Relaxed structures from a DFT study of an O vacancy near the interface of SiO2 on the polar faces of GaN

They can include metastable forms and reference structures, such as a clean host or a free molecule. Learned potentials proposed many of the starting structures, and made any amorphous part.

A periodic cell (Ga158H12N150O145Si66, charge +1, net moment 1 μB), relaxed in HSE06:
531
Lattice="11.0371 11.4701 0 -11.9201 11.4701 0 0.483 -0.349 25.1699" pbc="T T T"
N 2.307 8.833 0.424
N -9.142 8.868 0.448
N -3.019 7.224 0.5
N -3.401 18.601 0.507
N 4.574 11.102 0.607
N -6.883 11.158 0.619
N -2.106 4.17 0.69
N 3.227 5.807 0.701
N 0.093 6.48 0.725
N -6.054 8.034 0.695
N 5.544 8.042 0.662
N 5.815 16.345 0.736
N -5.66 16.395 0.721
N 2.814 17.211 0.711
N -0.263 17.957 0.737
N 1.011 3.485 0.837
N -0.764 9.577 0.823
N 1.44 11.932 0.837
N -10.022 11.952 0.842
N -2.491 15.661 0.762
N -1.194 21.029 0.824
N -1.164 1.171 0.888
N 7.735 10.338 0.873
N -3.755 10.378 0.854
N -1.607 12.678 0.903
N -4.71 13.434 0.903
N 6.752 13.375 0.892
N 0.593 14.945 0.859
N -7.811 14.225 0.962
N 3.681 14.182 0.964
Ga 4.091 9.32 1.173
Ga -7.384 9.377 1.231
Ga -3.46 5.438 1.25
Ga 5.007 6.264 1.34
Ga 1.845 7.084 1.279
Ga -1.232 7.75 1.26
Ga -4.271 8.566 1.331
Ga -10.43 10.103 1.312
Ga 1.038 10.092 1.315
Ga 1.494 18.552 1.285
Ga -1.611 19.197 1.267
Ga -2.504 2.419 1.425
Ga 2.76 4.037 1.414
Ga -0.37 4.738 1.363
Ga 7.309 8.521 1.391
Ga -5.155 11.614 1.396
Ga 6.303 11.571 1.391
Ga -8.205 12.383 1.372
Ga 3.266 12.35 1.36
Ga 2.352 15.471 1.437
Ga -0.737 16.227 1.412
Ga -3.879 16.885 1.361
Ga 4.584 17.683 1.369
Ga 0.561 1.717 1.483
Ga -2.014 10.902 1.494
Ga 9.472 10.886 1.5
Ga 0.129 13.18 1.5
Ga -2.93 13.902 1.479
Ga -6.042 14.683 1.504
Ga 5.447 14.654 1.525
N -3.414 5.503 3.242
N 1.89 7.056 3.249
N -1.228 7.786 3.243
N -7.375 9.336 3.223
N 4.105 9.304 3.189
N -1.651 19.244 3.249
N 2.768 3.998 3.348
N -0.336 4.728 3.315
N -6.479 6.266 3.308
N 4.996 6.274 3.282
N 7.226 8.527 3.311
N -4.282 8.55 3.278
N -10.446 10.08 3.273
N 1.029 10.075 3.274
N -5.161 11.611 3.348
N 6.314 11.583 3.343
N -8.238 12.379 3.336
N 3.24 12.359 3.33
N -0.755 16.204 3.348
N -3.853 16.963 3.296
N 1.479 18.528 3.259
N 0.584 1.688 3.403
N 9.43 10.847 3.417
N -2.052 10.857 3.413
N 0.148 13.155 3.417
N -2.959 13.917 3.41
N 8.513 13.905 3.376
N -6.046 14.684 3.417
N 5.434 14.663 3.434
N 2.34 15.455 3.368
Ga 3.219 5.787 3.934
Ga 0.113 6.527 3.904
Ga -2.971 7.267 3.935
Ga -6.056 8.06 3.924
Ga 5.426 8.056 3.924
Ga -9.116 8.831 3.935
Ga 2.357 8.822 3.922
Ga -0.731 9.547 3.946
Ga -0.295 18.004 3.925
Ga -1.184 1.177 4.021
Ga 1.002 3.485 3.986
Ga -2.106 4.241 3.955
Ga -5.154 5.002 3.975
Ga -3.836 10.328 3.972
Ga 7.65 10.324 3.982
Ga -6.928 11.096 3.964
Ga 4.545 11.071 3.951
Ga 1.473 11.849 3.967
Ga -10.008 11.86 3.962
Ga -1.62 12.643 4.037
Ga -4.73 13.389 4.016
Ga 6.753 13.37 4.006
Ga -7.835 14.172 3.993
Ga 3.652 14.15 4.003
Ga 0.579 14.945 4.009
Ga -2.523 15.71 3.995
Ga -5.614 16.48 3.992
Ga 2.794 17.246 3.954
Ga -3.382 18.73 3.975
Ga -1.163 21.017 3.951
N 1.002 3.467 5.915
N -2.107 4.245 5.904
N -5.169 5.004 5.92
N 3.236 5.771 5.879
N 0.128 6.524 5.871
N -2.971 7.279 5.894
N -6.048 8.055 5.892
N 5.434 8.053 5.889
N -9.121 8.834 5.892
N 2.357 8.831 5.881
N -0.727 9.559 5.895
N -3.838 10.329 5.922
N 7.643 10.325 5.928
N -6.928 11.097 5.921
N 4.549 11.086 5.912
N -10.022 11.857 5.911
N 1.457 11.853 5.915
N -4.743 13.396 5.945
N 6.737 13.384 5.938
N -7.838 14.174 5.939
N 3.641 14.163 5.948
N 0.565 14.934 5.934
N -2.539 15.719 5.93
N -5.613 16.48 5.928
N 2.795 17.236 5.896
N -0.303 17.997 5.887
N -3.401 18.746 5.919
N -1.165 21.028 5.899
N -1.627 12.637 5.976
N 9.85 12.636 5.963
Ga 2.753 4.003 6.547
Ga -0.33 4.733 6.523
Ga 1.908 7.041 6.495
Ga -1.206 7.793 6.533
Ga -2.059 10.82 6.547
Ga 9.423 10.822 6.546
Ga -8.266 12.372 6.548
Ga -2.976 13.923 6.546
Ga 8.501 13.924 6.533
Ga -0.76 16.205 6.543
Ga 1.477 18.513 6.511
Ga 0.599 1.679 6.561
Ga -3.422 5.511 6.587
Ga -6.486 6.275 6.57
Ga 4.985 6.278 6.573
Ga 7.195 8.549 6.574
Ga -4.286 8.551 6.566
Ga -7.359 9.316 6.572
Ga 4.117 9.311 6.569
Ga 1.02 10.081 6.57
Ga -5.159 11.604 6.566
Ga 6.316 11.599 6.564
Ga 3.215 12.362 6.551
Ga 0.161 13.144 6.573
Ga -6.061 14.693 6.559
Ga 5.422 14.689 6.551
Ga 2.319 15.466 6.56
Ga -3.862 16.979 6.605
Ga -1.635 19.265 6.551
Ga 0.581 21.557 6.574
N 1.929 7.044 8.421
N 1.49 18.516 8.435
N 0.609 1.67 8.514
N 2.72 4.013 8.485
N -0.337 4.715 8.464
N -3.445 5.508 8.549
N 4.991 6.273 8.53
N -1.215 7.797 8.484
N -4.278 8.557 8.528
N 7.201 8.556 8.532
N -7.348 9.316 8.543
N 4.13 9.313 8.54
N 1.019 10.09 8.543
N -2.041 10.81 8.492
N 9.439 10.81 8.491
N -5.152 11.61 8.517
N 6.324 11.607 8.517
N -8.275 12.374 8.496
N 3.204 12.369 8.499
N 0.17 13.138 8.525
N -2.995 13.925 8.468
N 8.481 13.923 8.457
N -6.074 14.702 8.5
N 5.405 14.699 8.495
N 2.28 15.481 8.496
N -0.775 16.186 8.481
N 4.551 17.743 8.53
N -1.651 19.268 8.497
N 0.578 21.563 8.546
N -3.886 16.978 8.561
Ga 0.159 6.519 8.994
Ga -1.648 12.641 9.014
Ga 9.829 12.644 9.007
Ga -0.277 17.99 9.009
Ga -2.105 4.22 9.122
Ga 2.336 8.793 9.132
Ga -6.93 11.135 9.115
Ga 4.548 11.131 9.119
Ga -4.754 13.418 9.127
Ga 6.724 13.418 9.124
Ga -7.87 14.201 9.054
Ga 3.612 14.196 9.057
Ga -2.544 15.691 9.136
Ga 1.896 20.268 9.139
Ga 0.977 3.462 9.177
Ga 3.215 5.774 9.17
Ga -2.966 7.282 9.192
Ga -6.014 8.026 9.201
Ga 5.464 8.025 9.204
Ga -0.728 9.541 9.203
Ga -3.802 10.341 9.163
Ga 7.677 10.342 9.162
Ga -10.01 11.868 9.22
Ga 1.47 11.863 9.225
Ga 0.539 14.93 9.191
Ga -5.656 16.456 9.243
Ga 5.824 16.454 9.237
Ga 2.778 17.243 9.176
Ga -3.405 18.755 9.2
Ga -1.168 21.015 9.208
N 0.221 6.52 10.859
N -1.685 12.654 10.888
N 9.792 12.656 10.881
N -7.934 14.231 10.936
N 3.545 14.227 10.938
N -0.221 17.991 10.873
N -2.124 4.207 11.058
N 3.228 5.767 11.091
N 2.375 8.799 11.077
N -3.737 10.37 11.108
N 7.742 10.371 11.106
N -6.945 11.154 11.093
N 4.533 11.151 11.098
N -4.796 13.427 11.07
N 6.68 13.428 11.07
N -2.565 15.678 11.074
N 2.785 17.237 11.097
N 1.934 20.274 11.086
N 0.895 3.432 11.197
N -2.971 7.27 11.167
N -5.995 8.053 11.216
N 5.484 8.053 11.219
N -0.689 9.485 11.237
N 0.454 14.901 11.21
N -3.411 18.744 11.173
N -1.129 20.959 11.242
N -9.991 11.879 11.274
N 1.488 11.875 11.28
N -5.706 16.429 11.252
N 5.771 16.427 11.251
Ga -7.348 9.344 11.461
Ga 4.127 9.342 11.461
Ga -0.379 4.845 11.597
Ga -0.819 16.316 11.614
Ga 0.434 1.576 11.687
Ga -1.132 7.595 11.661
Ga -1.94 10.907 11.671
Ga 9.539 10.911 11.669
Ga -5.122 11.631 11.689
Ga 6.357 11.631 11.687
Ga -8.172 12.52 11.718
Ga 3.306 12.518 11.733
Ga -0.006 13.043 11.694
Ga -3 13.883 11.656
Ga 8.479 13.887 11.652
Ga -6.201 14.591 11.713
Ga 5.273 14.589 11.717
Ga -1.573 19.069 11.669
Ga 2.714 4 11.776
Ga -3.461 5.449 11.763
Ga 1.893 7 11.771
Ga 2.276 15.469 11.783
Ga -3.903 16.925 11.771
Ga 1.454 18.473 11.779
Ga -4.209 8.621 11.875
Ga 7.269 8.624 11.878
Ga 1.095 10.029 11.908
Ga 0.654 21.507 11.913
Ga 4.909 6.272 11.959
Ga 4.468 17.743 11.959
O -0.861 6.048 13.049
O -1.304 17.52 13.065
O -0.975 11.795 13.178
O 10.512 11.804 13.169
O -7.029 13.531 13.192
O 4.411 13.518 13.202
H 2.722 3.933 13.304
H 1.677 6.936 13.285
H 2.293 15.401 13.311
H 1.23 18.416 13.292
O -5.295 11.297 13.423
O 6.198 11.322 13.428
O -2.99 13.455 13.415
O 8.503 13.468 13.412
O -3.298 5.297 13.551
O 1.475 9.742 13.647
O -3.752 16.811 13.563
O -4.085 8.943 13.666
O 7.397 8.958 13.667
O -10.012 9.773 13.659
O 4.772 6.407 13.783
O 4.321 17.884 13.781
Si -1.882 5.579 14.239
Si -2.112 12.394 14.242
Si 9.379 12.404 14.236
Si -2.331 17.057 14.252
Si -4.422 10.357 14.386
Si 7.066 10.374 14.386
O -3.002 11.123 14.732
O 8.491 11.133 14.729
Si -6.969 13.89 14.799
Si 4.482 13.888 14.808
Si 2.361 9.479 14.95
O -5.878 15.104 14.905
O 5.581 15.099 14.872
O -1.336 4.256 14.96
O 3.119 8.054 14.972
Si -9.12 9.5 14.955
O -7.947 10.629 14.976
O 3.536 10.61 14.957
O -1.812 15.714 14.96
O 2.667 19.541 14.951
Si 3.914 6.658 15.129
Si 3.453 18.142 15.119
O 2.812 5.46 15.301
O -1.887 6.82 15.276
O -8.432 14.358 15.296
O 3.038 14.378 15.343
O 2.35 16.944 15.29
O -2.307 18.282 15.312
O -0.903 1.681 15.451
O -1.363 13.146 15.459
O 0.967 3.493 15.693
O -5.39 10.237 15.694
O 6.099 10.251 15.693
O -6.503 12.662 15.724
O 4.946 12.657 15.732
O 0.509 14.965 15.654
Si -0.601 3.201 15.931
Si 2.484 4 15.907
Si -1.053 14.67 15.924
Si 2.014 15.493 15.915
O -4.151 5.841 16.021
Si -6.749 11.077 15.973
Si 4.723 11.065 15.966
O -4.549 17.278 16.073
Si -5.156 15.758 16.201
Si 6.301 15.783 16.155
O 1.477 9.598 16.283
O 1.048 21.08 16.3
Si -2.998 6.936 16.431
O 4.779 6.741 16.543
O -6.737 6.762 16.539
Si -3.411 18.389 16.473
O -3.328 8.512 16.654
O 8.158 8.49 16.696
O -4.034 14.734 16.737
O 7.438 14.775 16.686
O -1.041 9.898 16.837
O -1.465 21.317 16.869
O -6.299 15.886 17.343
O 5.151 15.898 17.296
O -1.16 3.332 17.464
O 2.657 4.081 17.487
Si 0.428 9.593 17.479
Si 8.985 9.629 17.512
Si -2.51 9.652 17.48
O -7.232 10.82 17.494
O 4.23 10.77 17.477
O -1.582 14.815 17.467
O 2.104 15.617 17.501
Si 0.013 21.054 17.506
O 8.069 10.946 17.696
O -3.435 10.963 17.69
Si 5.253 5.908 17.875
O -2.411 6.456 17.859
Si 4.789 17.384 17.853
O -2.822 17.933 17.911
Si -2.693 3.197 18.03
Si -3.1 14.655 18.064
O 0.434 8.147 18.232
O 0.079 19.615 18.271
O 0.851 10.766 18.53
O -10.637 10.77 18.555
O -4.919 6.408 18.688
O 6.582 6.397 18.729
O -3.326 13.273 18.85
O 8.07 13.282 18.796
Si 2.706 4.858 18.879
O 4.028 5.802 18.92
Si 2.26 16.323 18.922
O 3.585 17.26 18.919
O -2.137 9.199 18.995
O 9.352 9.201 19.041
Si 4.4 11.246 19.012
Si -7.059 11.327 19.018
Si -3.938 11.789 19.004
Si 7.523 11.781 18.987
O -3.152 4.347 19.083
O 1.395 5.779 19.097
Si -3.385 5.952 19.053
O -3.561 15.811 19.117
Si -3.801 17.416 19.094
O 5.939 11.703 19.168
O -5.528 11.805 19.17
O -7.978 12.643 19.265
O 3.509 12.58 19.257
O 0.988 17.269 19.263
Si 0.92 7.269 19.503
Si 0.538 18.788 19.587
O 2.806 3.66 19.936
O 2.415 15.081 19.924
O 3.98 10.001 19.994
O -7.453 10.09 20.019
O 2.215 8.007 20.115
Si -10.765 11.313 20.079
Si 0.714 11.29 20.061
O 1.82 19.541 20.215
O 1.588 1.388 20.271
Si -2.082 10.091 20.35
O -3.369 11.06 20.343
O 8.125 11.115 20.343
O 1.187 12.819 20.302
Si 2.658 13.53 20.263
Si -8.867 13.578 20.253
O -2.918 6.603 20.448
Si 9.382 10.118 20.382
O -0.824 11.092 20.49
O -3.322 18.049 20.506
O -0.286 7.107 20.598
O 10.673 11.066 20.552
O -0.713 18.705 20.642
Si 2.807 9.294 20.883
Si -8.611 9.389 20.924
O 1.629 10.388 21.035
O -9.802 10.471 21.06
Si -1.738 7.345 21.267
Si -2.174 18.879 21.295
O -2.024 8.929 21.454
O -2.576 20.434 21.506
O 3.517 13.642 21.627
O -8.041 13.699 21.635
O 4.823 11.462 22.349
O 3.138 8.74 22.387
O -8.201 8.94 22.438
O -6.476 11.694 22.398
O -1.837 6.758 22.806
Si 4.357 12.933 22.786
Si -7.142 13.083 22.794
O -2.182 18.327 22.848
O 4.919 5.112 23.374
O -0.455 4.565 23.522
O 5.362 8.818 23.479
O -5.762 9.014 23.451
O 5.574 13.688 23.545
O -6.057 14.072 23.518
O 4.529 15.988 23.471
O 1.948 16.508 23.548
O 0.747 19.133 23.52
O -1.709 2.175 23.631
O -3.127 4.36 23.611
O 2.246 4.99 23.587
O 1.004 7.666 23.564
O -2.165 13.784 23.645
O -0.77 16.097 23.594
O -4.885 17.927 23.6
O 1.081 1.113 23.714
O -4.495 6.605 23.651
O 0.653 12.634 23.733
Si 2.254 8.645 23.759
O -3.157 8.672 23.827
O 1.73 10.193 23.844
Ga 5.473 10.635 23.788
O 9.809 10.554 23.822
O -1.588 10.69 23.818
Ga -5.882 10.758 23.805
O 7.226 11.131 23.826
O -3.363 16.174 23.778
O 3.847 18.415 23.813
Si 1.924 20.175 23.779
Ga 0.686 5.894 23.928
Si -2.946 7.089 23.932
O 7.931 8.57 23.918
O -9.75 10.204 23.879
O -4.132 11.273 23.85
O 3.222 12.547 23.942
O -8.248 12.585 23.938
Ga 6.168 15.436 23.95
Si -3.258 17.887 23.944
Si -1.704 3.723 24.035
Ga -5.496 15.78 23.977
Ga 0.431 17.398 23.958
Ga -0.657 0.807 24.087
Si 3.607 5.645 24.078
Si -5.727 7.595 24.097
Si 6.426 7.885 24.13
Ga -1.094 12.393 24.102
Si 3.387 16.87 24.085
Si 1.864 11.743 24.249
Si -1.995 15.275 24.152
Si 8.349 10.119 24.279
Si -3.041 10.198 24.259
Si -9.598 11.759 24.255
H 1.496 3.101 24.985
H -0.334 9.332 24.977
H 7.194 12.997 25.039
H 1.085 14.554 25.007
H -0.772 20.783 24.978
H -4.219 13.047 25.051
H 4.239 13.841 25.119
H -7.261 13.877 25.119
